Relaxed crystal structures

LuInO3 (R3c), relaxed in r2SCAN:
{"group": "R3c", "cell": {"a": 5.57, "c": 14.754}, "sites": [["Lu", "6a", 0, 0, 0.359], ["In", "6a", 0, 0, 0.1447], ["O", "18b", 0.2915, 0.9914, 0.2506]]}
